Relaxed crystal structures

Cu2Pt3O8 (C2/m), relaxed in r2SCAN+U:
{"group": "C2/m", "cell": {"a": 9.49, "b": 5.966, "c": 5.328, "beta": 101.09}, "sites": [["Cu", "4i", 0.2079, 0.5, 0.5604], ["Pt", "2c", 0, 0, 0.5], ["Pt", "4g", 0, 0.2525, 0], ["O", "8j", 0.1239, 0.2289, 0.3563], ["O", "4i", 0.1067, 0, 0.8627], ["O", "4i", 0.1063, 0.5, 0.8728]]}

Cu2PdO4 (Imma), relaxed in r2SCAN+U:
{"group": "Imma", "cell": {"a": 5.847, "b": 6.138, "c": 8.357}, "sites": [["Cu", "4c", 0.25, 0.25, 0.25], ["Cu", "4e", 0, 0.25, 0.6695], ["Pd", "4a", 0, 0, 0], ["O", "8h", 0, 0.0385, 0.2393], ["O", "8i", 0.2215, 0.25, 0.9716]]}

CuPdO3 (P-1), relaxed in r2SCAN+U:
{"group": "P-1", "cell": {"a": 5.264, "b": 5.805, "c": 5.541, "alpha": 51.88, "beta": 56.28, "gamma": 56.98}, "sites": [["Cu", "2i", 0.3402, 0.3606, 0.3672], ["Pd", "2i", 0.1612, 0.1616, 0.1541], ["O", "2i", 0.5812, 0.929, 0.2276], ["O", "2i", 0.2553, 0.5509, 0.9469], ["O", "2i", 0.9615, 0.2269, 0.5474]]}

CuPd3O6 (Cmmm), relaxed in r2SCAN+U:
{"group": "Cmmm", "cell": {"a": 7.168, "b": 9.886, "c": 3.086}, "sites": [["Cu", "2a", 0, 0, 0], ["Pd", "2b", 0.5, 0, 0], ["Pd", "4f", 0.25, 0.25, 0.5], ["O", "4j", 0, 0.1446, 0.5], ["O", "8p", 0.2047, 0.3721, 0]]}

Cu2Pd3O8 (Cmmm), relaxed in r2SCAN+U:
{"group": "Cmmm", "cell": {"a": 7.052, "b": 9.849, "c": 12.219}, "sites": [["Cu", "4k", 0, 0, 0.2422], ["Cu", "2d", 0, 0, 0.5], ["Pd", "2b", 0.5, 0, 0], ["Cu", "4l", 0, 0.5, 0.2504], ["Cu", "2c", 0.5, 0, 0.5], ["Pd", "8m", 0.25, 0.25, 0.1263], ["Pd", "8m", 0.25, 0.25, 0.3756], ["O", "8n", 0, 0.1532, 0.132], ["O", "8n", 0, 0.1428, 0.3751], ["O", "8p", 0.2019, 0.3698, 0], ["O", "16r", 0.1944, 0.3739, 0.2519], ["O", "8q", 0.1949, 0.3723, 0.5]]}

Cu2Pd3O8 (Pmn21), relaxed in r2SCAN+U:
{"group": "Pmn2_1", "cell": {"a": 6.009, "b": 5.175, "c": 9.194}, "sites": [["Pd", "2a", 0, 0.1421, 0], ["Pd", "4b", 0.2547, 0.6356, 0.0018], ["Cu", "2a", 0, 0.8641, 0.6637], ["Cu", "2a", 0, 0.8415, 0.2901], ["O", "4b", 0.219, 0.9596, 0.1295], ["O", "2a", 0, 0.4704, 0.1117], ["O", "2a", 0, 0.5095, 0.6183], ["O", "4b", 0.2408, 0.3179, 0.8839], ["O", "2a", 0, 0.8065, 0.8905], ["O", "2a", 0, 0.2053, 0.3944]]}

Cu2Pd3O8 (C2/m), relaxed in r2SCAN+U:
{"group": "C2/m", "cell": {"a": 10.389, "b": 6.317, "c": 5.893, "beta": 132.87}, "sites": [["Pd", "2b", 0, 0.5, 0], ["Pd", "4e", 0.25, 0.25, 0], ["Cu", "4i", 0.0609, 0, 0.2927], ["O", "4i", 0.7583, 0, 0.235], ["O", "4i", 0.1918, 0, 0.1305], ["O", "8j", 1.0105, 0.292, 0.2679]]}

Zn2Pd3O8 (R-3m), no spin, relaxed in r2SCAN+U:
{"group": "R-3m", "cell": {"a": 6.073, "c": 13.763}, "sites": [["Zn", "6c", 0, 0, 0.394], ["Pd", "9d", 0.5, 0, 0.5], ["O", "6c", 0, 0, 0.2413], ["O", "18h", 0.1556, 0.8444, 0.0903]]}

Cu2Pd3O8 (P-1), relaxed in r2SCAN+U:
{"group": "P-1", "cell": {"a": 5.824, "b": 5.976, "c": 6.097, "alpha": 118.69, "beta": 94.29, "gamma": 114.59}, "sites": [["Cu", "1a", 0, 0, 0], ["Cu", "1f", 0.5, 0, 0.5], ["Pd", "1b", 0, 0, 0.5], ["Pd", "1c", 0, 0.5, 0], ["Pd", "1g", 0, 0.5, 0.5], ["O", "2i", 0.1816, 0.4253, 0.2282], ["O", "2i", 0.199, 0.4479, 0.7383], ["O", "2i", 0.2069, 0.9493, 0.2476], ["O", "2i", 0.2461, 0.9401, 0.6823]]}
